Computed properties of KAgSiF6 (F-43m)

The formula and the starting structure were drawn at random, so another structure may well be more stable.

The geometry is from PBE (VASP, 520 eV cutoff) under symmetry constraints. Single-point runs followed with the hybrid PBE0@PBE (GPAW). Values from the machine-learned potential PET-MAD-S 1.6 and r2SCAN (VASP) follow a separate relaxation.

Computing times, on virtual CPUs of a shared server
Method | k-points | One run
PBE (VASP) | 5×5×5 | not given
r2SCAN (VASP) | 5×5×5 | not given
PBE0@PBE (GPAW) | 3×3×3 | 74 s on 2 CPUs
PET-MAD-S 1.6 | n/a | under 1 s on 1 CPU
One run is the wall time to compute the 9-atom cell from scratch, at fixed geometry with those k-points, plus any analysis of its bands, orbitals and charges, which differs between methods.

Property | Method and value
Band gap (eV) | PBE gives 3.26, PBE0@PBE gives 6.27, r2SCAN gives 3.80
Formation energy (eV/atom) | PBE gives −2.647, PET-MAD-S 1.6 gives −2.913, r2SCAN gives −2.898
Volume per atom (Å³) | PBE gives 16.33, PET-MAD-S 1.6 gives 15.37, r2SCAN gives 15.42
Mean static permittivity | PBE gives 6.9
Bulk modulus (GPa) | PBE gives 39, PET-MAD-S 1.6 gives 51
Harmonic-mean electron mass (m_e) | PBE gives 0.607
Long-wavelength refractive index | PBE gives 1.42
Shear modulus (GPa) | PBE gives 10, PET-MAD-S 1.6 gives 12

In PBE the gap is direct; the valence edge is mainly Ag d.

At 0 K, PBE finds it unstable, with imaginary vibration at the zone centre (down to 39i cm⁻¹).

data_KAgSiF6
_symmetry_space_group_name_H-M 'F-43m'
_symmetry_Int_Tables_number 216
_cell_length_a 8.377
_cell_length_b 8.377
_cell_length_c 8.377
_cell_angle_alpha 90
_cell_angle_beta 90
_cell_angle_gamma 90
loop_
_atom_site_label
_atom_site_fract_x
_atom_site_fract_y
_atom_site_fract_z
F1 0.0446 0.25 0.75
Si1 0.25 0.25 0.75
K1 0 0 0.5
Ag1 0.25 0.25 0.25